Relaxed point defects in Nb3Si (I-4)

Each is one defect in a periodic cell, named by the atoms that it adds and removes. Nearby atoms may have rearranged, and its site needn't be the most stable one. Unless it was free, the lattice is the bulk crystal's, which may come from another functional.

One interstitial Cd atom (CdNb48Si16), relaxed in r2SCAN with the lattice free:
65
Lattice="-0.0311 0.0388 -10.3221 -0.061 10.3085 5.1219 10.4409 -0.057 -5.1298" pbc="T T T"
Si 8.312 0.301 -14.072
Nb 8.432 2.891 -12.843
Nb 8.976 0.168 -11.515
Si 7.404 4.833 -11.476
Nb 4.112 0.945 -10.734
Nb 8.184 7.081 -10.258
Nb 7.117 2.188 -10.178
Nb 9.525 4.121 -10.159
Si 4.797 3.131 -9.262
Nb 0.178 1.582 -9.076
Si 5.506 7.3 -9.114
Nb 10.228 8.839 -9.077
Si 8.387 0.095 -8.99
Nb 3.684 5.423 -8.984
Nb 6.668 4.99 -8.942
Nb 4.166 0.859 -8.153
Nb 8.541 2.963 -7.75
Nb 0.812 4.479 -7.763
Nb 9.418 6.026 -7.759
Nb 4.349 9.302 -7.76
Nb 2.617 2.747 -7.677
Nb 7.443 8.355 -7.687
Cd 6.633 0.796 -7.348
Nb 5.132 3.577 -6.646
Nb 5.357 6.578 -6.555
Si 0.231 2.221 -6.464
Si 10.179 8.207 -6.495
Si 7.4 4.864 -6.368
Si 3.041 5.334 -6.404
Nb 9.143 0.058 -6.316
Nb 4.29 0.785 -5.318
Nb 3.297 8.052 -5.161
Nb 6.125 9.459 -5.204
Nb 7.411 2.32 -5.117
Nb 9.589 4.16 -5.126
Nb 0.9 6.196 -5.081
Nb 8.205 7.145 -5.142
Nb 2.25 3.186 -5.049
Si 4.944 2.984 -4.059
Si 5.663 7.196 -4.039
Nb 0.167 1.46 -3.901
Nb 10.359 8.761 -3.886
Si 2.086 9.933 -3.851
Nb 6.755 4.887 -3.791
Nb 3.775 5.36 -3.822
Nb 2.992 2.008 -2.625
Nb 1.008 4.338 -2.634
Nb 9.398 5.968 -2.619
Nb 1.862 7.332 -2.625
Nb 6.168 1.014 -2.529
Nb 7.591 8.195 -2.548
Nb 4.473 8.778 -2.374
Si 0.309 2.168 -1.38
Nb 5.096 3.707 -1.446
Nb 5.426 6.547 -1.348
Si 10.198 8.058 -1.337
Nb 1.533 10.306 -1.306
Si 3.041 5.457 -1.234
Nb 2.207 3.261 -0.022
Nb 0.857 6.186 0.02
Nb 3.172 8.028 -0.003
Nb 6.305 9.347 -0.007
Si 2.2 10.074 1.303
Nb 2.036 7.382 2.587
Nb 1.469 10.142 3.866
